Relaxed point defects in C3OF2 (P21/c)

Each is one defect in a periodic cell, named by the atoms that it adds and removes. Nearby atoms may have rearranged, and its site needn't be the most stable one. Unless it was free, the lattice is the bulk crystal's, which may come from another functional.

N in place of one C atom (C47F32NO16, charge +1), loosely relaxed in r2SCAN+rVV10:
96
Lattice="0 10.3212 0 -3.8427 5.1606 -8.1006 -13.0823 0 0.1933" pbc="T T T"
C -11.494 5.92 -7.909
C -15.763 9.543 -7.895
C -11.472 11.184 -7.923
F -12.525 6.743 -7.754
F -12.464 12.054 -7.761
C -4.907 11.272 -7.707
F -5.884 12.151 -7.496
C -3.799 6.44 -7.351
C -9.124 5.363 -7.269
C -9.157 10.481 -7.258
C -15.788 5.452 -7.213
C -10.279 6.271 -7.152
C -10.264 11.441 -7.118
C -15.654 10.575 -7.024
C -3.681 11.452 -6.985
F -8.03 5.704 -6.6
O -3.721 7.435 -6.635
O -10.223 7.295 -6.482
F -8.063 10.729 -6.538
F -14.74 5.689 -6.439
F -14.538 10.804 -6.356
O -10.185 12.425 -6.392
O -3.422 12.479 -6.213
O -5.557 4.411 -6.014
F -7.387 8.109 -5.492
O -11.926 9.809 -5.478
O -5.341 9.824 -5.407
C -5.46 13.703 -5.375
O -11.862 4.784 -5.343
F -13.863 13.294 -5.339
F -7.779 13.334 -5.309
F -14.105 8.208 -5.177
C -4.048 13.151 -5.083
F -3.233 3.895 -4.93
C -6.596 12.955 -4.865
C -6.33 7.803 -4.76
C -5.223 8.786 -4.76
C -11.73 3.771 -4.667
C -11.844 8.833 -4.744
C -12.788 13.071 -4.594
C -12.985 7.924 -4.523
F -9.582 9.358 -4.249
F -3.018 11.243 -4.085
F -9.586 4.484 -3.966
C -6.267 6.689 -4.008
C -10.597 8.537 -4.011
N -4.079 8.579 -3.99
C -6.483 11.93 -3.987
F -7.25 5.802 -3.931
C -10.525 3.552 -3.847
C -12.67 12.008 -3.785
C -3.92 12.213 -3.833
C -12.887 6.887 -3.678
F -13.618 11.09 -3.638
F -7.54 11.244 -3.604
F -13.897 6.053 -3.44
C -4.056 7.532 -3.278
C -5.227 11.56 -3.346
C -5.077 6.42 -3.212
C -10.51 7.498 -3.167
C -10.412 2.484 -3.042
C -11.469 11.788 -2.965
C -11.654 6.611 -2.918
F -3.444 2.654 -2.814
O -4.898 5.392 -2.581
F -9.393 7.213 -2.509
F -3.008 7.318 -2.505
O -5.168 10.74 -2.455
F -9.353 2.264 -2.278
O -11.364 10.79 -2.259
O -11.588 5.675 -2.124
F -2.288 10.044 -1.638
O -6.694 3.021 -1.51
O -6.559 8.101 -1.46
O -13.278 3.201 -1.329
F -8.819 4.724 -1.349
O -13.386 8.2 -1.294
F -8.771 9.673 -1.302
F -2.289 4.934 -1.197
C -1.215 10.302 -0.909
C -6.616 4.004 -0.785
C -6.535 9.093 -0.737
C -13.239 9.272 -0.719
C -13.167 4.146 -0.566
C -7.722 4.967 -0.643
C -7.692 9.996 -0.599
C -1.189 5.107 -0.507
C -1.132 1.056 -0.108
F -4.41 3.398 -0.138
F -4.298 8.618 -0.104
F -2.125 1.927 0.029
F -10.935 3.548 -0.017
C -5.401 4.266 0.018
F -11.077 8.622 0.004
C -5.339 9.435 0.053
C -12.036 9.538 0.09

N in place of one C atom (C47F32NO16, charge -1), loosely relaxed in r2SCAN+rVV10:
96
Lattice="0 10.3212 0 -3.8427 5.1606 -8.1006 -13.0823 0 0.1933" pbc="T T T"
C -5.025 11.139 -8.074
C -5.005 5.922 -8.029
F -6.023 12.013 -7.976
C -11.518 6.033 -7.944
F -5.993 6.792 -7.855
C -11.45 11.24 -7.916
F -12.547 6.865 -7.795
F -12.46 12.091 -7.751
C -3.778 6.202 -7.258
C -3.817 11.458 -7.298
C -15.757 5.237 -7.189
C -9.178 5.431 -7.247
C -10.32 6.348 -7.151
C -15.787 10.495 -7.165
C -9.126 10.574 -7.24
C -10.241 11.52 -7.125
O -3.722 12.522 -6.698
O -3.655 7.238 -6.62
F -14.66 5.495 -6.482
F -8.112 5.745 -6.522
O -10.276 7.359 -6.457
F -14.7 10.793 -6.463
F -8.04 10.845 -6.527
O -10.168 12.516 -6.412
O -11.843 4.707 -5.459
O -5.285 9.804 -5.474
O -11.935 9.876 -5.487
O -5.176 4.914 -5.444
F -14.044 8.166 -5.378
F -13.883 13.254 -5.423
F -7.366 13.664 -5.397
F -7.53 8.294 -5.241
C -5.119 3.829 -4.794
C -5.232 8.789 -4.777
C -11.855 8.879 -4.78
C -11.747 3.713 -4.749
C -12.951 7.905 -4.673
C -12.825 13.039 -4.653
C -6.299 13.258 -4.718
C -6.396 7.922 -4.631
F -2.873 4.094 -4.174
F -3.111 11.565 -4.152
C -4.019 3.405 -4.072
F -9.577 4.375 -4.073
N -4.056 8.464 -4.091
F -9.667 9.515 -4.123
C -10.643 8.626 -3.977
C -6.36 12.1 -4.021
C -10.55 3.483 -3.92
C -12.845 6.827 -3.883
C -6.328 6.761 -3.948
F -7.494 11.388 -3.943
F -7.386 5.962 -3.796
C -12.732 11.998 -3.813
F -13.815 5.932 -3.744
F -13.688 11.092 -3.659
C -4.015 7.359 -3.469
C -3.92 12.409 -3.408
C -5.104 6.367 -3.28
C -10.544 7.561 -3.171
C -5.254 11.644 -3.231
C -10.458 2.443 -3.081
C -11.638 6.582 -3.072
C -11.537 11.772 -2.982
F -2.895 7.059 -2.803
O -5.004 5.37 -2.552
O -5.284 10.679 -2.481
O -11.55 5.585 -2.366
F -9.46 7.31 -2.447
F -9.392 2.222 -2.323
O -11.44 10.775 -2.278
F -3.303 2.184 -2.191
F -2.326 4.606 -1.474
O -13.277 8.123 -1.478
F -2.307 9.806 -1.524
O -13.262 2.951 -1.372
O -6.676 3.031 -1.39
O -6.645 8.148 -1.39
F -8.784 9.816 -1.369
F -8.788 4.744 -1.326
C -1.252 4.89 -0.751
C -1.231 10.05 -0.781
C -13.208 3.949 -0.66
C -6.582 4.051 -0.721
C -13.205 9.102 -0.74
C -6.583 9.18 -0.733
C -7.691 5.016 -0.626
C -7.713 10.12 -0.645
F -10.993 8.515 -0.133
F -4.367 8.668 -0.059
F -10.99 3.417 -0.013
F -4.389 3.446 -0.024
C -12.013 4.257 0.14
C -5.372 4.329 0.077
C -12.001 9.366 0.064
C -5.386 9.511 0.062

N in place of one C atom (C47F32NO16, atomic moments summing to 0.7 μB), loosely relaxed in r2SCAN+rVV10:
96
Lattice="0 10.3212 0 -3.8427 5.1606 -8.1006 -13.0823 0 0.1933" pbc="T T T"
F -6.06 6.965 -8.057
C -11.492 5.932 -7.944
F -14.774 8.712 -7.935
C -11.474 11.198 -7.935
F -12.521 6.757 -7.789
C -15.802 9.543 -7.767
F -12.457 12.08 -7.786
C -4.877 11.295 -7.721
F -5.879 12.186 -7.595
C -9.149 5.339 -7.266
C -3.878 6.387 -7.319
C -15.813 5.476 -7.245
C -10.29 6.264 -7.157
C -9.167 10.485 -7.247
C -10.267 11.455 -7.128
C -3.697 11.523 -6.985
C -15.694 10.628 -6.94
F -8.073 5.648 -6.556
F -14.767 5.735 -6.468
O -10.234 7.28 -6.476
O -3.878 7.313 -6.516
F -8.077 10.734 -6.524
O -10.184 12.451 -6.42
F -14.552 10.878 -6.301
O -3.475 12.699 -6.337
O -5.587 4.477 -5.932
O -11.892 9.879 -5.471
O -11.869 4.763 -5.403
F -7.429 8.021 -5.44
O -5.436 9.78 -5.325
F -13.901 13.319 -5.293
F -7.771 13.323 -5.301
C -5.447 13.742 -5.342
F -14.076 8.273 -5.224
C -4.02 13.201 -5.118
F -3.238 3.969 -4.889
C -6.577 12.958 -4.867
C -11.822 8.889 -4.752
C -11.748 3.78 -4.681
C -6.358 7.723 -4.722
C -5.273 8.731 -4.719
C -12.958 7.969 -4.575
C -12.817 13.099 -4.561
F -9.568 9.409 -4.222
F -3.007 11.244 -4.229
F -9.589 4.494 -4.027
C -6.282 6.61 -3.974
N -4.114 8.521 -3.964
C -10.588 8.581 -4.006
C -6.441 11.931 -3.999
C -10.535 3.573 -3.873
F -7.262 5.718 -3.873
C -3.882 12.224 -3.906
C -12.862 6.899 -3.773
C -12.688 12.048 -3.74
F -13.872 6.059 -3.578
F -13.629 11.128 -3.574
F -7.492 11.236 -3.601
C -5.174 11.562 -3.379
C -4.058 7.462 -3.272
C -5.084 6.356 -3.192
C -10.499 7.526 -3.187
C -10.409 2.521 -3.052
C -11.635 6.607 -3.007
C -11.466 11.826 -2.957
F -3.36 2.599 -2.859
O -4.904 5.344 -2.534
F -9.384 7.228 -2.527
F -2.989 7.237 -2.53
O -5.106 10.768 -2.463
F -9.331 2.301 -2.316
O -11.564 5.628 -2.276
O -11.324 10.811 -2.285
F -2.296 9.957 -1.669
O -6.713 3.007 -1.476
O -6.573 8.118 -1.49
F -8.822 4.733 -1.356
O -13.288 8.222 -1.402
F -8.756 9.723 -1.384
O -13.228 3.13 -1.207
F -2.28 4.853 -1.131
C -1.236 10.232 -0.916
C -6.629 3.999 -0.766
C -6.539 9.113 -0.772
C -13.21 9.269 -0.767
C -7.689 10.026 -0.655
C -7.729 4.975 -0.645
C -13.152 4.11 -0.44
C -1.159 5.052 -0.447
C -1.193 0.97 -0.095
F -4.437 3.381 -0.1
F -4.317 8.598 -0.113
F -11.014 8.704 -0.061
C -5.417 4.261 0.041
C -5.348 9.428 0.034
C -12.015 9.573 0.043

N in place of one C atom (C47F32NO16, charge +1), loosely relaxed in HSE06:
96
Lattice="0 10.3212 0 -3.8427 5.1606 -8.1006 -13.0823 0 0.1933" pbc="T T T"
C -11.498 5.91 -7.91
C -15.762 9.567 -7.899
C -11.479 11.173 -7.917
F -12.521 6.728 -7.752
F -12.467 12.032 -7.751
C -4.919 11.275 -7.706
F -5.887 12.145 -7.485
C -3.806 6.425 -7.361
C -9.129 5.359 -7.278
C -9.157 10.482 -7.261
C -15.796 5.441 -7.207
C -10.284 6.26 -7.156
C -10.27 11.431 -7.12
C -15.662 10.578 -7.016
C -3.7 11.437 -6.971
O -3.734 7.411 -6.65
F -8.048 5.699 -6.608
O -10.231 7.269 -6.481
F -8.075 10.731 -6.543
F -14.759 5.687 -6.437
O -10.194 12.401 -6.393
F -14.567 10.802 -6.334
O -3.451 12.424 -6.171
O -5.544 4.395 -5.985
F -7.371 8.123 -5.486
O -11.915 9.783 -5.486
O -11.857 4.757 -5.352
O -5.325 9.801 -5.417
C -5.448 13.691 -5.356
F -13.846 13.288 -5.345
F -7.76 13.33 -5.31
F -14.084 8.205 -5.2
C -4.039 13.142 -5.069
F -3.224 3.872 -4.938
C -6.592 12.954 -4.852
C -6.327 7.808 -4.759
C -5.209 8.777 -4.768
C -11.726 3.757 -4.674
C -11.837 8.822 -4.749
C -12.785 13.061 -4.6
C -12.982 7.919 -4.537
F -9.591 9.345 -4.241
F -9.592 4.468 -3.977
C -6.262 6.703 -4.009
C -10.597 8.528 -4.009
N -4.074 8.555 -3.997
F -3.021 11.285 -4.012
C -6.48 11.938 -3.977
C -10.522 3.542 -3.857
F -7.238 5.825 -3.925
C -12.666 12.01 -3.792
C -3.927 12.245 -3.797
C -12.891 6.891 -3.694
F -13.603 11.094 -3.644
F -7.525 11.249 -3.604
F -13.893 6.06 -3.464
C -4.038 7.518 -3.286
C -5.222 11.566 -3.337
C -5.068 6.422 -3.227
C -10.513 7.501 -3.164
C -10.405 2.487 -3.05
C -11.465 11.797 -2.976
C -11.665 6.623 -2.927
F -3.479 2.705 -2.798
O -4.882 5.397 -2.612
F -9.412 7.213 -2.501
F -3.008 7.296 -2.512
O -5.17 10.758 -2.448
F -9.357 2.268 -2.288
O -11.361 10.812 -2.269
O -11.61 5.702 -2.13
F -2.278 10.023 -1.638
O -6.682 3.048 -1.51
O -6.558 8.127 -1.461
O -13.276 3.262 -1.348
F -8.805 4.722 -1.344
O -13.375 8.208 -1.284
F -8.768 9.675 -1.299
F -2.273 4.956 -1.216
C -1.225 10.281 -0.898
C -6.609 4.017 -0.781
C -6.537 9.106 -0.738
C -13.239 9.268 -0.704
C -13.164 4.182 -0.576
C -7.721 4.969 -0.639
C -7.698 9.999 -0.602
C -1.195 5.134 -0.518
C -1.146 1.026 -0.101
F -4.409 3.42 -0.144
F -4.306 8.628 -0.114
F -2.121 1.907 0.017
F -10.946 3.577 -0.02
C -5.395 4.278 0.014
F -11.084 8.624 0.016
C -5.336 9.442 0.043
C -12.034 9.536 0.098

N in place of one C atom (C47F32NO16, atomic moments summing to 0.7 μB), loosely relaxed in HSE06:
96
Lattice="0 10.3212 0 -3.8427 5.1606 -8.1006 -13.0823 0 0.1933" pbc="T T T"
F -6.053 6.944 -8.056
C -11.501 5.923 -7.943
C -11.48 11.189 -7.928
F -12.522 6.742 -7.788
C -15.801 9.567 -7.775
F -12.455 12.063 -7.776
C -4.877 11.297 -7.718
F -5.873 12.176 -7.592
C -9.151 5.342 -7.27
C -3.882 6.363 -7.318
C -9.168 10.482 -7.253
C -15.811 5.462 -7.241
C -10.299 6.254 -7.162
C -10.272 11.444 -7.128
C -3.703 11.528 -6.981
C -15.702 10.642 -6.945
F -8.09 5.654 -6.559
F -14.777 5.728 -6.468
O -10.248 7.257 -6.48
O -3.884 7.275 -6.515
F -8.09 10.73 -6.531
O -10.19 12.427 -6.418
F -14.572 10.89 -6.305
O -3.487 12.691 -6.325
O -5.584 4.456 -5.924
O -11.892 9.859 -5.468
O -11.867 4.74 -5.407
F -7.433 8.023 -5.408
O -5.438 9.752 -5.326
F -13.893 13.325 -5.281
F -7.75 13.307 -5.302
C -5.441 13.732 -5.336
F -14.066 8.274 -5.226
C -4.018 13.191 -5.119
F -3.247 3.956 -4.888
C -6.568 12.946 -4.861
C -11.823 8.88 -4.752
C -11.748 3.771 -4.683
C -6.368 7.719 -4.704
C -5.278 8.718 -4.715
C -12.962 7.969 -4.576
C -12.821 13.1 -4.553
F -9.581 9.401 -4.222
F -3.024 11.237 -4.228
F -9.595 4.477 -4.045
C -6.284 6.612 -3.964
N -4.122 8.502 -3.966
C -10.589 8.576 -4.009
C -6.433 11.932 -3.993
C -10.533 3.565 -3.882
F -7.253 5.723 -3.857
C -3.871 12.228 -3.902
C -12.869 6.909 -3.774
C -12.695 12.061 -3.731
F -13.868 6.072 -3.58
F -13.627 11.148 -3.556
F -7.469 11.235 -3.591
C -5.161 11.573 -3.377
C -4.053 7.452 -3.278
C -5.079 6.353 -3.197
C -10.503 7.529 -3.192
C -10.408 2.526 -3.059
C -11.642 6.618 -3.011
C -11.469 11.841 -2.955
F -3.347 2.602 -2.87
O -4.892 5.347 -2.55
F -9.402 7.231 -2.532
F -2.995 7.229 -2.541
O -5.093 10.796 -2.459
F -9.339 2.304 -2.328
O -11.572 5.652 -2.28
O -11.33 10.84 -2.281
F -2.276 9.949 -1.669
O -6.707 3.034 -1.48
O -6.564 8.143 -1.493
O -13.279 8.237 -1.404
F -8.745 9.719 -1.38
F -8.811 4.734 -1.349
O -13.223 3.161 -1.212
F -2.26 4.868 -1.137
C -1.232 10.225 -0.913
C -6.626 4.012 -0.766
C -6.535 9.125 -0.775
C -13.202 9.269 -0.766
C -7.69 10.027 -0.654
C -7.731 4.977 -0.64
C -1.153 5.066 -0.452
C -13.148 4.132 -0.445
C -1.197 0.952 -0.092
F -4.44 3.396 -0.111
F -4.324 8.618 -0.119
F -11.015 8.713 -0.068
C -5.413 4.269 0.034
C -5.346 9.441 0.029
C -12.009 9.573 0.042
F -10.937 3.586 0.16

N in place of one C atom (C47F32NO16, charge -1), loosely relaxed in HSE06:
96
Lattice="0 10.3212 0 -3.8427 5.1606 -8.1006 -13.0823 0 0.1933" pbc="T T T"
C -5.023 11.131 -8.069
C -5.006 5.91 -8.013
F -6.012 11.998 -7.964
C -11.517 6.007 -7.945
C -11.457 11.23 -7.91
F -12.536 6.833 -7.789
F -5.983 6.773 -7.838
F -12.454 12.08 -7.744
C -9.176 5.42 -7.26
C -3.812 11.452 -7.302
C -15.754 5.228 -7.182
C -3.778 6.185 -7.246
C -10.323 6.328 -7.153
C -15.784 10.489 -7.17
C -9.135 10.57 -7.243
C -10.249 11.513 -7.122
O -3.716 12.504 -6.707
O -3.651 7.213 -6.616
F -14.668 5.483 -6.479
F -8.122 5.738 -6.54
O -10.282 7.32 -6.45
F -14.711 10.787 -6.469
F -8.06 10.849 -6.536
O -10.179 12.495 -6.407
O -11.845 4.674 -5.451
O -5.28 9.773 -5.515
O -11.933 9.853 -5.488
O -5.16 4.932 -5.412
F -14.034 8.17 -5.377
F -13.879 13.245 -5.414
F -7.328 13.68 -5.396
F -7.504 8.291 -5.289
C -5.095 3.839 -4.774
C -5.228 8.78 -4.811
C -11.851 8.868 -4.781
C -11.748 3.693 -4.741
C -12.956 7.907 -4.669
C -6.395 7.914 -4.663
C -6.279 13.268 -4.712
C -12.834 13.03 -4.647
F -2.858 4.089 -4.153
C -4.008 3.404 -4.072
F -9.582 4.359 -4.082
N -4.065 8.448 -4.117
F -9.672 9.49 -4.135
F -3.116 11.565 -4.121
C -6.343 6.774 -3.966
C -10.642 8.611 -3.982
F -7.483 11.408 -3.951
C -6.357 12.119 -4.021
C -10.544 3.473 -3.924
C -12.852 6.846 -3.873
F -7.393 5.986 -3.801
C -12.739 12 -3.806
F -13.814 5.959 -3.728
F -13.683 11.098 -3.648
C -4.025 7.367 -3.472
C -3.917 12.415 -3.403
C -5.126 6.384 -3.281
C -10.547 7.56 -3.171
C -5.249 11.661 -3.237
C -10.451 2.442 -3.086
C -11.648 6.594 -3.064
C -11.538 11.784 -2.987
F -2.927 7.067 -2.804
O -5.031 5.426 -2.527
O -5.291 10.703 -2.491
O -11.561 5.61 -2.357
F -9.477 7.305 -2.448
F -9.394 2.219 -2.336
O -11.44 10.801 -2.281
F -3.33 2.196 -2.184
F -2.314 4.606 -1.461
O -13.275 8.162 -1.469
F -2.305 9.814 -1.513
O -13.254 2.976 -1.369
O -6.683 3.038 -1.382
O -6.638 8.165 -1.397
F -8.771 9.807 -1.376
F -8.772 4.741 -1.318
C -1.239 10.056 -0.773
C -13.203 3.961 -0.657
C -6.587 4.047 -0.717
C -1.249 4.893 -0.745
C -13.203 9.124 -0.726
C -6.575 9.185 -0.743
C -7.714 10.113 -0.653
C -7.692 5.014 -0.615
F -10.994 8.526 -0.133
F -4.369 8.674 -0.082
F -10.99 3.43 -0.023
F -4.406 3.457 -0.029
C -5.377 9.513 0.047
C -12.003 4.264 0.135
C -5.379 4.334 0.078
C -11.992 9.371 0.068

S in place of one C atom (C47F32O16S, charge +2), loosely relaxed in r2SCAN+rVV10:
96
Lattice="0 10.3212 0 -3.8427 5.1606 -8.1006 -13.0823 0 0.1933" pbc="T T T"
F -6.053 6.683 -7.998
C -5.001 11.228 -8.007
C -11.477 6.044 -7.929
C -11.502 11.186 -7.911
S -15.161 5.669 -7.766
F -12.493 6.889 -7.764
F -12.51 12.032 -7.761
F -6.019 12.053 -7.844
C -3.821 6.451 -7.44
C -9.167 5.381 -7.238
C -9.171 10.533 -7.234
C -3.788 11.542 -7.232
C -10.276 6.342 -7.127
C -15.75 10.585 -7.138
C -10.293 11.482 -7.118
O -3.714 7.292 -6.606
O -3.695 12.578 -6.583
F -8.087 5.652 -6.526
F -8.091 10.805 -6.523
O -10.21 7.346 -6.429
F -14.675 10.866 -6.426
O -10.221 12.487 -6.423
F -14.68 5.541 -6.265
O -5.312 4.737 -5.619
O -11.893 4.748 -5.493
F -7.465 8.263 -5.456
O -5.309 9.916 -5.534
F -14.024 13.394 -5.457
F -7.473 13.411 -5.452
O -11.92 9.914 -5.416
F -14.036 8.212 -5.298
C -5.261 3.757 -4.885
C -11.833 3.737 -4.806
C -5.27 8.92 -4.819
C -6.398 7.978 -4.727
C -11.828 8.904 -4.73
C -12.965 13.121 -4.711
C -6.391 13.146 -4.741
C -12.94 7.944 -4.605
F -3.046 4.307 -4.24
C -4.055 3.466 -4.081
F -9.616 4.263 -4.142
F -9.616 9.475 -4.092
F -3.061 9.454 -4.132
C -10.632 3.434 -3.991
C -10.608 8.608 -3.951
C -4.076 8.609 -4.008
C -6.34 6.887 -3.938
C -12.923 12.069 -3.879
C -6.319 12.084 -3.913
F -7.345 6.035 -3.823
C -12.848 6.863 -3.804
F -13.847 6.008 -3.651
F -13.933 11.225 -3.723
F -7.33 11.248 -3.744
C -3.986 2.403 -3.257
C -10.508 7.521 -3.163
C -4.007 7.515 -3.225
C -10.6 2.385 -3.147
C -5.136 6.572 -3.141
C -5.105 11.78 -3.125
C -11.617 6.559 -3.044
C -11.742 11.799 -3.047
F -2.904 2.137 -2.542
O -5.07 5.551 -2.469
F -2.93 7.215 -2.519
F -9.416 7.253 -2.464
F -9.549 2.104 -2.388
O -11.529 5.544 -2.366
O -5.029 10.777 -2.426
O -11.737 10.815 -2.299
O -6.692 2.988 -1.437
F -2.3 4.695 -1.424
O -6.69 8.166 -1.429
F -2.238 9.624 -1.378
O -13.266 3.004 -1.271
F -8.817 4.675 -1.331
O -13.286 7.928 -1.342
F -8.833 9.84 -1.305
C -1.124 9.97 -0.782
C -6.614 3.997 -0.746
C -1.224 4.99 -0.723
C -13.11 8.986 -0.727
C -6.607 9.175 -0.741
C -13.178 4.047 -0.625
C -7.733 4.948 -0.626
C -7.723 10.13 -0.629
F -10.916 8.324 -0.154
C -1.115 0.799 -0.058
F -4.398 3.452 -0.106
F -4.397 8.61 -0.089
C -11.852 9.243 -0.081
F -10.967 3.487 0.028
C -5.405 4.298 0.046
C -5.399 9.465 0.055
C -11.974 4.35 0.157

S in place of one C atom (C47F32O16S), loosely relaxed in r2SCAN+rVV10:
96
Lattice="0 10.3212 0 -3.8427 5.1606 -8.1006 -13.0823 0 0.1933" pbc="T T T"
C -11.462 6.062 -7.954
F -6.063 6.783 -7.965
C -11.493 11.169 -7.963
C -5.001 11.193 -8.026
F -12.441 6.952 -7.8
F -12.501 12.025 -7.83
F -6.026 12.016 -7.84
S -15.216 5.592 -7.508
C -3.805 6.496 -7.444
C -3.776 11.502 -7.264
C -9.171 5.328 -7.236
C -9.176 10.511 -7.23
C -15.72 10.584 -7.211
C -10.261 6.311 -7.137
C -10.301 11.456 -7.145
O -3.744 7.436 -6.697
O -3.711 12.501 -6.556
F -8.089 5.576 -6.508
F -8.111 10.793 -6.49
F -14.631 10.859 -6.505
O -10.17 7.31 -6.434
O -10.241 12.464 -6.45
F -15.008 5.594 -5.849
O -5.24 4.722 -5.511
O -11.936 4.774 -5.533
F -7.492 8.187 -5.453
O -11.94 9.869 -5.499
O -5.374 9.877 -5.524
F -14.025 13.38 -5.517
F -7.411 13.408 -5.445
F -14.055 8.195 -5.286
C -5.201 3.714 -4.816
C -11.855 3.763 -4.843
C -11.841 8.891 -4.767
C -5.295 8.87 -4.83
C -12.967 13.123 -4.76
C -6.411 7.913 -4.734
C -6.34 13.104 -4.722
C -12.947 7.937 -4.595
F -9.65 4.334 -4.181
F -9.621 9.51 -4.198
F -3.089 9.457 -4.167
F -3 4.23 -4.092
C -4.019 3.39 -3.991
C -10.659 3.482 -4.028
C -10.607 8.64 -3.999
C -4.086 8.585 -4.036
C -6.327 6.835 -3.941
C -6.31 12.029 -3.921
C -12.91 12.065 -3.939
F -7.32 5.963 -3.806
C -12.834 6.896 -3.758
F -13.911 11.202 -3.798
F -7.338 11.199 -3.774
F -13.816 6.032 -3.534
C -3.977 2.3 -3.211
C -10.597 2.422 -3.211
C -4.003 7.506 -3.244
C -10.493 7.582 -3.185
C -5.122 6.556 -3.141
C -5.115 11.7 -3.122
C -11.714 11.791 -3.126
C -11.588 6.614 -3.018
F -2.905 1.988 -2.492
F -9.529 2.149 -2.47
F -2.923 7.229 -2.526
F -9.377 7.319 -2.517
O -5.044 5.555 -2.439
O -5.069 10.685 -2.435
O -11.638 10.776 -2.44
O -11.47 5.601 -2.34
O -6.732 8.172 -1.459
O -13.234 3.035 -1.378
O -6.651 2.98 -1.437
F -8.772 4.662 -1.413
F -2.325 4.661 -1.418
F -8.798 9.93 -1.412
O -13.321 8.022 -1.298
F -2.312 9.63 -1.224
C -6.586 3.993 -0.75
C -6.635 9.174 -0.762
C -13.172 4.052 -0.689
C -7.707 4.942 -0.671
C -1.226 4.964 -0.734
C -1.176 10.004 -0.665
C -7.719 10.167 -0.672
C -13.149 9.031 -0.598
F -10.903 8.436 -0.302
F -4.385 3.424 -0.071
F -10.939 3.509 -0.074
F -4.465 8.526 -0.077
C -1.132 0.863 -0.015
C -11.895 9.312 0.004
C -5.391 4.282 0.063
C -11.955 4.358 0.08
C -5.436 9.423 0.059

S in place of one C atom (C47F32O16S, charge +1, atomic moments summing to 0.7 μB), loosely relaxed in r2SCAN+rVV10:
96
Lattice="0 10.3212 0 -3.8427 5.1606 -8.1006 -13.0823 0 0.1933" pbc="T T T"
F -6.026 6.718 -7.985
C -5.003 11.236 -8.005
C -11.469 6.039 -7.91
C -11.508 11.183 -7.922
S -15.125 5.681 -7.771
F -12.52 12.036 -7.773
F -5.998 12.095 -7.831
F -12.473 6.897 -7.718
C -3.785 6.462 -7.48
C -9.148 5.353 -7.256
C -9.17 10.536 -7.238
C -15.745 10.559 -7.154
C -3.774 11.524 -7.245
C -10.252 6.316 -7.125
C -10.303 11.469 -7.124
O -3.672 7.315 -6.657
O -3.656 12.559 -6.597
F -8.057 5.62 -6.55
F -8.092 10.825 -6.521
O -10.176 7.31 -6.414
F -14.66 10.822 -6.444
O -10.242 12.467 -6.413
F -14.716 5.492 -6.253
O -5.201 4.735 -5.612
O -5.347 9.89 -5.552
O -11.867 4.695 -5.5
F -13.982 13.325 -5.503
F -7.409 13.471 -5.487
F -14.039 8.155 -5.367
F -7.495 8.237 -5.425
O -11.961 9.905 -5.419
C -5.184 3.752 -4.877
C -11.813 3.689 -4.806
C -11.852 8.884 -4.751
C -5.288 8.903 -4.826
C -6.344 13.173 -4.754
C -12.942 7.898 -4.659
C -6.41 7.956 -4.715
C -12.942 13.068 -4.724
F -2.968 4.253 -4.195
F -3.072 9.48 -4.183
C -4.003 3.432 -4.051
F -9.605 4.209 -4.12
F -9.665 9.525 -4.084
C -10.632 3.395 -3.959
C -10.633 8.623 -3.961
C -4.076 8.617 -4.036
C -12.837 6.825 -3.861
C -6.321 6.869 -3.933
C -12.931 12.04 -3.863
C -6.324 12.115 -3.929
F -7.311 5.994 -3.804
F -7.362 11.3 -3.769
F -13.823 5.948 -3.703
F -13.945 11.196 -3.71
C -3.994 7.53 -3.255
C -3.978 2.37 -3.234
C -10.519 7.532 -3.189
C -10.633 2.382 -3.076
C -11.614 6.551 -3.08
C -5.109 6.572 -3.148
C -5.128 11.779 -3.133
C -11.787 11.816 -2.974
F -2.901 7.239 -2.561
F -2.911 2.065 -2.502
O -5.022 5.557 -2.468
F -9.423 7.268 -2.49
O -11.52 5.546 -2.386
O -5.077 10.764 -2.448
F -9.604 2.118 -2.277
O -11.824 10.873 -2.169
O -6.687 2.992 -1.412
F -2.337 4.73 -1.419
O -13.325 7.972 -1.378
O -6.721 8.164 -1.439
F -2.285 9.656 -1.37
O -13.314 3.03 -1.308
F -8.811 4.673 -1.348
F -8.842 9.854 -1.291
C -1.158 9.99 -0.785
C -6.608 4.008 -0.732
C -1.249 5.014 -0.723
C -13.153 9.005 -0.737
C -6.623 9.168 -0.745
C -13.216 4.063 -0.648
C -7.732 4.956 -0.63
C -7.727 10.134 -0.613
F -10.949 8.319 -0.208
C -1.103 0.816 -0.066
F -4.39 3.451 -0.089
F -4.42 8.568 -0.118
C -11.877 9.247 -0.081
F -11 3.474 -0.036
C -5.406 9.444 0.04
C -11.998 4.345 0.125
C -5.397 4.305 0.057
